Relaxed structures: P-3m1 SnS2(0001) on R-3m Sr3V2O8(0001)

7 cells of SnS2(0001) on 3 of Sr3V2O8(0001), with [5-4-10] along [10-10]; the film is strained by −0.3% and −0.3% in the plane and +0.8% along its normal. The learned potential PET-MAD placed the film on the substrate, for up to three pairs of terminations. DFT then relaxed up to 6 Å on each side of the interface, with the rest of the substrate held and the rest of the film rigid, and the same atoms of each slab alone.

The interface (72 O, 56 S, 28 Sn, 27 Sr and 18 V atoms), relaxed in r2SCAN+rVV10:
201
Lattice="0 9.6626 0 -8.3681 -4.8313 0 0 0 56" pbc="T T F"
Sr -5.675 0.011 6.974
Sr -0.097 0.011 6.974
Sr -2.886 4.842 6.974
O -3.163 0.122 7.215
O -5.952 4.954 7.215
O -0.373 4.954 7.215
O -6.923 2.178 7.403
O -1.344 2.178 7.403
O -4.133 7.01 7.403
O -6.857 -2.105 7.603
O -4.067 2.726 7.603
O -1.278 7.558 7.603
V -5.629 -3.225 7.986
V -2.84 1.606 7.986
V -0.05 6.438 7.986
O -5.387 -0.157 9.253
O -8.177 4.674 9.253
O -2.598 4.674 9.253
Sr -2.954 -1.417 9.391
Sr -5.744 3.414 9.391
Sr -0.165 3.414 9.391
O -8.273 1.289 9.659
O -2.694 1.289 9.659
O -5.483 6.12 9.659
V -5.585 0.002 10.932
V -0.006 0.002 10.932
V -2.795 4.833 10.932
O -5.649 1.635 11.427
O -0.07 1.635 11.427
O -2.86 6.466 11.427
O -6.971 -0.84 11.464
O -4.181 3.991 11.464
O -1.392 8.823 11.464
O -4.212 -0.753 11.599
O -7.001 4.078 11.599
O -1.423 4.078 11.599
Sr -5.579 -3.221 12.071
Sr -2.789 1.61 12.071
Sr 0 6.442 12.071
Sr -2.789 -1.61 13.491
Sr -5.579 3.221 13.491
Sr 0 3.221 13.491
O -6.973 -4.026 14.089
O -5.579 -1.611 14.089
O -6.974 0.806 14.089
O -4.183 0.806 14.089
O -1.395 0.806 14.089
O -2.789 3.22 14.089
O -4.185 5.637 14.089
O -1.394 5.637 14.089
O 0 8.051 14.089
V -5.579 0 14.674
V 0 0 14.674
V -2.789 4.831 14.674
O -2.789 -1.61 15.901
O -5.579 3.221 15.901
O 0 3.221 15.901
Sr -5.579 -3.221 16.137
Sr -2.789 1.61 16.137
Sr 0 6.442 16.137
O -5.579 0 16.373
O 0 0 16.373
O -2.789 4.831 16.373
V -2.789 -1.61 17.6
V -5.579 3.221 17.6
V 0 3.221 17.6
O -6.973 -2.416 18.185
O -4.185 -2.416 18.185
O -2.789 0.001 18.185
O -6.974 2.415 18.185
O -4.183 2.415 18.185
O -1.395 2.415 18.185
O -5.579 4.832 18.185
O 0 4.832 18.185
O -1.394 7.247 18.185
Sr -5.579 0 18.783
Sr 0 0 18.783
Sr -2.789 4.831 18.783
Sr -5.579 -3.221 20.203
Sr -2.789 1.61 20.203
Sr 0 6.442 20.203
O -7.047 -0.765 20.672
O -1.454 -0.789 20.682
O -4.233 4.048 20.695
O -8.29 -3.233 20.822
O -5.508 1.598 20.808
O -7.021 3.96 20.844
O -1.464 3.953 20.837
O -2.736 6.419 20.797
O -4.246 -0.882 20.863
V -5.568 3.219 21.348
V -0.004 3.225 21.338
V -2.783 8.036 21.34
O -2.4 1.522 22.626
O -8.096 1.61 22.625
O -5.297 6.313 22.623
Sr -0.209 -0.073 22.88
Sr -5.825 -0.029 22.853
Sr -3.011 4.803 22.901
O -8.15 -1.465 23.015
O -5.342 3.288 23.031
O -2.542 8.076 23.02
V -2.77 1.529 24.297
V -8.36 1.613 24.316
V -5.643 6.393 24.297
O -4.349 0.991 24.644
O -7.236 -3.712 24.696
O -5.387 -1.67 24.828
O -1.548 5.882 24.773
O -2.576 3.119 24.911
O -8.073 3.178 24.909
O -7.176 0.608 25.023
O -1.681 0.491 25.083
O -4.504 5.397 25.102
Sr -5.552 3.074 25.322
Sr -0.052 3.253 25.3
Sr -2.929 7.966 25.291
S -5.461 -2.127 28.198
S -7.876 0.638 28.207
S -4.272 1.343 28.197
S -0.683 2.027 28.234
S -6.66 4.089 28.232
S -3.071 4.783 28.214
S -1.876 8.232 28.25
Sn -7.053 -3.484 29.694
Sn -5.87 -0.054 29.651
Sn -2.294 0.645 29.692
Sn -8.242 2.696 29.705
Sn -4.661 3.407 29.7
Sn -1.09 4.104 29.708
Sn -3.479 6.838 29.705
S -3.887 -0.733 31.145
S -0.287 -0.047 31.14
S -7.449 -1.422 31.158
S -6.256 2.005 31.153
S -2.678 2.703 31.169
S -5.076 5.47 31.173
S -1.483 6.171 31.179
S -5.461 -2.117 34.199
S -7.852 0.643 34.199
S -4.266 1.334 34.199
S -0.68 2.024 34.199
S -6.657 4.094 34.199
S -3.071 4.785 34.199
S -1.875 8.236 34.199
Sn -7.054 -3.498 35.668
Sn -5.859 -0.047 35.668
Sn -2.272 0.643 35.668
Sn -8.25 2.714 35.668
Sn -4.663 3.404 35.668
Sn -1.077 4.094 35.668
Sn -3.468 6.855 35.668
S -7.452 -1.428 37.137
S -3.865 -0.738 37.137
S -0.279 -0.048 37.137
S -6.256 2.023 37.137
S -2.67 2.713 37.137
S -5.061 5.474 37.137
S -1.474 6.164 37.137
S -5.461 -2.117 40.173
S -7.852 0.643 40.173
S -4.266 1.334 40.173
S -0.68 2.024 40.173
S -6.657 4.094 40.173
S -3.071 4.785 40.173
S -1.875 8.236 40.173
Sn -7.054 -3.498 41.642
Sn -5.859 -0.047 41.642
Sn -2.272 0.643 41.642
Sn -8.25 2.714 41.642
Sn -4.663 3.404 41.642
Sn -1.077 4.094 41.642
Sn -3.468 6.855 41.642
S -7.452 -1.428 43.111
S -3.865 -0.738 43.111
S -0.279 -0.048 43.111
S -6.256 2.023 43.111
S -2.67 2.713 43.111
S -5.061 5.474 43.111
S -1.474 6.164 43.111
S -5.46 -2.118 46.123
S -7.851 0.643 46.123
S -4.265 1.333 46.123
S -0.679 2.023 46.123
S -6.656 4.094 46.123
S -3.069 4.784 46.123
S -1.874 8.235 46.123
Sn -7.056 -3.501 47.591
Sn -5.86 -0.05 47.591
Sn -2.274 0.641 47.591
Sn -8.251 2.711 47.591
Sn -4.665 3.401 47.591
Sn -1.078 4.092 47.591
Sn -3.469 6.852 47.591
S -7.453 -1.431 49.06
S -3.867 -0.741 49.06
S -0.28 -0.051 49.06
S -6.257 2.02 49.06
S -2.671 2.71 49.06
S -5.062 5.471 49.06
S -1.476 6.161 49.06

The strained slab of P-3m1 SnS2(0001) alone (56 S and 28 Sn atoms), relaxed in r2SCAN+rVV10:
84
Lattice="0 9.6626 0 -8.3681 -4.8313 0 0 0 34.56" pbc="T T F"
S -5.467 -2.113 6.878
S -7.858 0.648 6.878
S -4.271 1.338 6.878
S -0.685 2.028 6.878
S -6.662 4.099 6.878
S -3.076 4.789 6.878
S -1.88 8.24 6.878
Sn -7.06 -3.494 8.346
Sn -5.864 -0.043 8.346
Sn -2.278 0.647 8.346
Sn -8.255 2.717 8.346
Sn -4.669 3.408 8.346
Sn -1.083 4.098 8.346
Sn -3.474 6.859 8.346
S -7.46 -1.425 9.814
S -3.874 -0.735 9.814
S -0.288 -0.045 9.814
S -6.265 2.026 9.814
S -2.679 2.716 9.814
S -5.07 5.476 9.814
S -1.483 6.167 9.814
S -5.468 -2.119 12.821
S -7.859 0.641 12.821
S -4.272 1.332 12.821
S -0.686 2.022 12.821
S -6.663 4.092 12.821
S -3.077 4.783 12.821
S -1.881 8.233 12.821
Sn -7.061 -3.5 14.29
Sn -5.865 -0.049 14.29
Sn -2.279 0.641 14.29
Sn -8.256 2.711 14.29
Sn -4.67 3.402 14.29
Sn -1.083 4.092 14.29
Sn -3.474 6.853 14.29
S -7.458 -1.43 15.759
S -3.872 -0.74 15.759
S -0.285 -0.05 15.759
S -6.263 2.021 15.759
S -2.676 2.711 15.759
S -5.067 5.472 15.759
S -1.481 6.162 15.759
S -5.468 -2.119 18.795
S -7.859 0.641 18.795
S -4.272 1.332 18.795
S -0.686 2.022 18.795
S -6.663 4.092 18.795
S -3.077 4.783 18.795
S -1.881 8.233 18.795
Sn -7.061 -3.5 20.265
Sn -5.865 -0.049 20.265
Sn -2.279 0.641 20.265
Sn -8.256 2.711 20.265
Sn -4.67 3.402 20.265
Sn -1.083 4.092 20.265
Sn -3.474 6.853 20.265
S -7.458 -1.43 21.733
S -3.872 -0.74 21.733
S -0.285 -0.05 21.733
S -6.263 2.021 21.733
S -2.676 2.711 21.733
S -5.067 5.472 21.733
S -1.481 6.162 21.733
S -5.467 -2.12 24.746
S -7.858 0.641 24.746
S -4.271 1.331 24.746
S -0.685 2.021 24.746
S -6.662 4.092 24.746
S -3.076 4.782 24.746
S -1.881 8.233 24.746
Sn -7.062 -3.503 26.213
Sn -5.867 -0.052 26.213
Sn -2.28 0.638 26.213
Sn -8.258 2.709 26.213
Sn -4.671 3.399 26.213
Sn -1.085 4.09 26.213
Sn -3.476 6.85 26.213
S -7.459 -1.433 27.682
S -3.873 -0.743 27.682
S -0.287 -0.053 27.682
S -6.264 2.018 27.682
S -2.678 2.708 27.682
S -5.069 5.469 27.682
S -1.482 6.159 27.682
